Relaxed crystal structures

Ti5Au2C3 (R-3m), relaxed in r2SCAN:
{"group": "R-3m", "cell": {"a": 3.069, "c": 48.278}, "sites": [["Ti", "3a", 0, 0, 0], ["Ti", "6c", 0, 0, 0.1908], ["Ti", "6c", 0, 0, 0.2839], ["Au", "6c", 0, 0, 0.096], ["C", "3b", 0, 0, 0.5], ["C", "6c", 0, 0, 0.3602]]}

Ta2V2AuC3 (P63/mmc), relaxed in r2SCAN:
{"group": "P6_3/mmc", "cell": {"a": 3.062, "c": 23.515}, "sites": [["Ta", "4f", "1/3", "2/3", 0.0572], ["V", "4e", 0, 0, 0.1564], ["Au", "2c", "1/3", "2/3", 0.25], ["C", "2a", 0, 0, 0], ["C", "4f", "1/3", "2/3", 0.6139]]}

Ta2Nb2AuC3 (P63/mmc), relaxed in r2SCAN:
{"group": "P6_3/mmc", "cell": {"a": 3.141, "c": 24.41}, "sites": [["Ta", "4f", "1/3", "2/3", 0.0546], ["Nb", "4e", 0, 0, 0.1555], ["Au", "2c", "1/3", "2/3", 0.25], ["C", "2a", 0, 0, 0], ["C", "4f", "1/3", "2/3", 0.6067]]}

Hf2Zr2AuC3 (P63/mmc), relaxed in r2SCAN:
{"group": "P6_3/mmc", "cell": {"a": 3.325, "c": 24.571}, "sites": [["Hf", "4f", "1/3", "2/3", 0.0526], ["Zr", "4e", 0, 0, 0.1596], ["Au", "2c", "1/3", "2/3", 0.25], ["C", "2a", 0, 0, 0], ["C", "4f", "1/3", "2/3", 0.61]]}
